Relaxed structures: P63/mmc WS2(0001) on P63/mmc MoTe2(0001)

9 cells of WS2(0001) on 7 of MoTe2(0001), with [1-210] along [5-4-10]; the film is strained by −1.3% and −1.3% in the plane and +1.2% along its normal. The learned potential PET-MAD placed the film on the substrate, for up to three pairs of terminations. DFT then relaxed up to 6 Å on each side of the interface, with the rest of the substrate held and the rest of the film rigid, and the same atoms of each slab alone.

The interface (28 Mo, 72 S, 56 Te and 36 W atoms), relaxed in r2SCAN+rVV10:
192
Lattice="-1.7729 9.2123 0 -7.0916 -6.1415 0 0 0 64" pbc="T T F"
Te -7.097 -2.047 6.966
Te -3.551 -2.047 6.966
Te -5.324 1.024 6.966
Te -1.778 1.024 6.966
Te -7.097 4.094 6.966
Te -3.551 4.094 6.966
Te -1.778 7.165 6.966
Mo -7.099 -4.094 8.756
Mo -5.326 -1.023 8.756
Mo -1.78 -1.023 8.756
Mo -7.099 2.048 8.756
Mo -3.553 2.048 8.756
Mo -5.326 5.119 8.756
Mo -1.78 5.119 8.756
Te -7.098 -2.047 10.55
Te -3.552 -2.047 10.55
Te -5.325 1.023 10.55
Te -1.779 1.023 10.55
Te -7.098 4.094 10.55
Te -3.552 4.094 10.55
Te -1.779 7.165 10.55
Te -7.092 -4.094 14.028
Te -5.319 -1.024 14.028
Te -1.773 -1.024 14.028
Te -7.092 2.047 14.028
Te -3.546 2.047 14.028
Te -5.319 5.118 14.028
Te -1.773 5.118 14.028
Mo -7.092 -2.047 15.823
Mo -3.546 -2.047 15.823
Mo -5.319 1.024 15.823
Mo -1.773 1.024 15.823
Mo -7.092 4.094 15.823
Mo -3.546 4.094 15.823
Mo -1.773 7.165 15.823
Te -7.092 -4.094 17.619
Te -5.319 -1.024 17.619
Te -1.773 -1.024 17.619
Te -7.092 2.047 17.619
Te -3.546 2.047 17.619
Te -5.319 5.118 17.619
Te -1.773 5.118 17.619
Te -7.092 -2.047 21.148
Te -3.546 -2.047 21.148
Te -5.319 1.024 21.148
Te -1.773 1.024 21.148
Te -7.092 4.094 21.148
Te -3.546 4.094 21.148
Te -1.773 7.165 21.148
Mo -7.092 -4.094 22.943
Mo -5.319 -1.024 22.943
Mo -1.773 -1.024 22.943
Mo -7.092 2.047 22.943
Mo -3.546 2.047 22.943
Mo -5.319 5.118 22.943
Mo -1.773 5.118 22.943
Te -7.092 -2.047 24.738
Te -3.546 -2.047 24.738
Te -5.319 1.024 24.738
Te -1.773 1.024 24.738
Te -7.092 4.094 24.738
Te -3.546 4.094 24.738
Te -1.773 7.165 24.738
Te -7.079 -4.095 28.163
Te -5.31 -1.023 28.161
Te -1.758 -1.027 28.161
Te -7.08 2.046 28.163
Te -3.532 2.05 28.157
Te -5.304 5.12 28.164
Te -1.76 5.12 28.165
Mo -1.766 1.019 29.949
Mo -7.083 -2.048 29.957
Mo -3.535 -2.041 29.952
Mo -5.302 1.024 29.95
Mo -7.077 4.091 29.953
Mo -3.53 4.092 29.955
Mo -1.761 7.164 29.961
Te -7.085 -4.106 31.734
Te -5.313 -1.017 31.743
Te -1.764 -1.02 31.748
Te -7.066 2.044 31.743
Te -3.53 2.045 31.748
Te -5.303 5.128 31.734
Te -1.763 5.117 31.752
S -6.753 -3.562 35.295
S -4.387 -1.53 35.285
S -7.346 -0.498 35.277
S -2.029 0.531 35.276
S -4.993 1.545 35.276
S -7.949 2.58 35.286
S -2.625 3.597 35.277
S -5.584 4.612 35.296
S -3.214 6.662 35.277
W -4.984 -3.229 36.87
W -2.618 -1.18 36.857
W -5.575 -0.161 36.857
W -0.261 0.871 36.864
W -3.217 1.89 36.854
W -6.173 2.908 36.864
W -0.851 3.94 36.859
W -3.806 4.958 36.86
W -1.441 7.007 36.855
S -6.761 -3.564 38.443
S -4.389 -1.52 38.439
S -7.349 -0.497 38.434
S -2.035 0.528 38.435
S -4.986 1.545 38.435
S -7.947 2.571 38.439
S -2.624 3.594 38.435
S -5.577 4.614 38.444
S -3.212 6.666 38.434
S -4.989 -3.228 41.562
S -2.625 -1.181 41.562
S -5.58 -0.157 41.562
S -0.261 0.866 41.562
S -3.216 1.89 41.562
S -6.171 2.913 41.562
S -0.852 3.937 41.562
S -3.807 4.961 41.562
S -1.443 7.008 41.562
W -6.761 -3.569 43.137
W -4.397 -1.522 43.137
W -7.352 -0.498 43.137
W -2.033 0.526 43.137
W -4.988 1.549 43.137
W -7.943 2.573 43.137
W -2.624 3.596 43.137
W -5.579 4.62 43.137
W -3.215 6.667 43.137
S -4.989 -3.228 44.713
S -2.625 -1.181 44.713
S -5.58 -0.157 44.713
S -0.261 0.867 44.713
S -3.216 1.89 44.713
S -6.171 2.914 44.713
S -0.852 3.937 44.713
S -3.807 4.961 44.713
S -1.443 7.008 44.713
S -6.761 -3.574 47.847
S -4.397 -1.527 47.847
S -7.352 -0.503 47.847
S -2.033 0.52 47.847
S -4.988 1.544 47.847
S -7.943 2.567 47.847
S -2.624 3.591 47.847
S -5.579 4.614 47.847
S -3.215 6.662 47.847
W -4.989 -3.234 49.422
W -2.625 -1.187 49.422
W -5.58 -0.163 49.422
W -0.262 0.86 49.422
W -3.216 1.884 49.422
W -6.171 2.907 49.422
W -0.853 3.931 49.422
W -3.807 4.955 49.422
W -1.444 7.002 49.422
S -6.762 -3.574 50.997
S -4.398 -1.527 50.997
S -7.353 -0.503 50.997
S -2.034 0.52 50.997
S -4.989 1.544 50.997
S -7.944 2.567 50.997
S -2.625 3.591 50.997
S -5.58 4.615 50.997
S -3.216 6.662 50.997
S -4.991 -3.235 54.05
S -2.628 -1.188 54.05
S -5.582 -0.164 54.05
S -0.264 0.859 54.05
S -3.219 1.883 54.05
S -6.173 2.906 54.05
S -0.855 3.93 54.05
S -3.809 4.953 54.05
S -1.446 7.001 54.05
W -6.762 -3.577 55.625
W -4.399 -1.53 55.625
W -7.353 -0.506 55.625
W -2.035 0.517 55.625
W -4.99 1.541 55.625
W -7.944 2.565 55.625
W -2.626 3.588 55.625
W -5.581 4.612 55.625
W -3.217 6.659 55.625
S -4.99 -3.235 57.199
S -2.626 -1.187 57.199
S -5.581 -0.164 57.199
S -0.262 0.86 57.199
S -3.217 1.883 57.199
S -6.172 2.907 57.199
S -0.853 3.931 57.199
S -3.808 4.954 57.199
S -1.444 7.001 57.199

The strained slab of P63/mmc WS2(0001) alone (72 S and 36 W atoms), relaxed in r2SCAN+rVV10:
108
Lattice="-1.7729 9.2123 0 -7.0916 -6.1415 0 0 0 35.84" pbc="T T F"
S -6.761 -3.562 7
S -4.397 -1.515 7
S -7.352 -0.491 7
S -2.033 0.532 7
S -4.988 1.556 7
S -7.943 2.58 7
S -2.624 3.603 7
S -5.579 4.627 7
S -3.215 6.673 7
W -4.989 -3.222 8.574
W -2.625 -1.175 8.574
W -5.58 -0.151 8.574
W -0.261 0.873 8.574
W -3.216 1.896 8.574
W -6.171 2.92 8.574
W -0.852 3.944 8.574
W -3.807 4.967 8.574
W -1.443 7.014 8.574
S -6.763 -3.561 10.149
S -4.399 -1.514 10.149
S -7.354 -0.49 10.149
S -2.035 0.533 10.149
S -4.99 1.558 10.149
S -7.945 2.58 10.149
S -2.626 3.604 10.149
S -5.581 4.627 10.149
S -3.217 6.675 10.149
S -4.989 -3.221 13.203
S -2.625 -1.174 13.203
S -5.58 -0.151 13.203
S -0.261 0.873 13.203
S -3.216 1.897 13.203
S -6.171 2.92 13.203
S -0.852 3.944 13.203
S -3.807 4.967 13.203
S -1.443 7.015 13.203
W -6.761 -3.562 14.778
W -4.397 -1.515 14.778
W -7.352 -0.491 14.778
W -2.033 0.532 14.778
W -4.988 1.556 14.778
W -7.943 2.579 14.778
W -2.624 3.603 14.778
W -5.579 4.627 14.778
W -3.215 6.674 14.778
S -4.989 -3.221 16.354
S -2.625 -1.174 16.354
S -5.58 -0.15 16.354
S -0.261 0.873 16.354
S -3.216 1.897 16.354
S -6.171 2.92 16.354
S -0.852 3.944 16.354
S -3.807 4.968 16.354
S -1.443 7.015 16.354
S -6.761 -3.568 19.488
S -4.397 -1.52 19.488
S -7.352 -0.497 19.488
S -2.033 0.527 19.488
S -4.988 1.55 19.488
S -7.943 2.574 19.488
S -2.624 3.598 19.488
S -5.579 4.621 19.488
S -3.215 6.668 19.488
W -4.989 -3.228 21.062
W -2.625 -1.18 21.062
W -5.58 -0.157 21.062
W -0.261 0.867 21.062
W -3.216 1.89 21.062
W -6.171 2.914 21.062
W -0.852 3.938 21.062
W -3.807 4.961 21.062
W -1.443 7.008 21.062
S -6.761 -3.567 22.637
S -4.398 -1.52 22.637
S -7.352 -0.497 22.637
S -2.034 0.527 22.637
S -4.989 1.551 22.637
S -7.943 2.574 22.637
S -2.625 3.598 22.637
S -5.58 4.621 22.637
S -3.216 6.669 22.637
S -4.991 -3.229 25.691
S -2.627 -1.181 25.691
S -5.582 -0.158 25.691
S -0.264 0.866 25.691
S -3.218 1.889 25.691
S -6.173 2.913 25.691
S -0.854 3.937 25.691
S -3.809 4.96 25.691
S -1.445 7.007 25.691
W -6.762 -3.57 27.266
W -4.398 -1.523 27.266
W -7.353 -0.499 27.266
W -2.034 0.524 27.266
W -4.989 1.548 27.266
W -7.944 2.571 27.266
W -2.626 3.595 27.266
W -5.58 4.618 27.266
W -3.216 6.666 27.266
S -4.99 -3.228 28.84
S -2.626 -1.181 28.84
S -5.581 -0.157 28.84
S -0.262 0.867 28.84
S -3.217 1.89 28.84
S -6.171 2.914 28.84
S -0.853 3.937 28.84
S -3.808 4.961 28.84
S -1.444 7.008 28.84
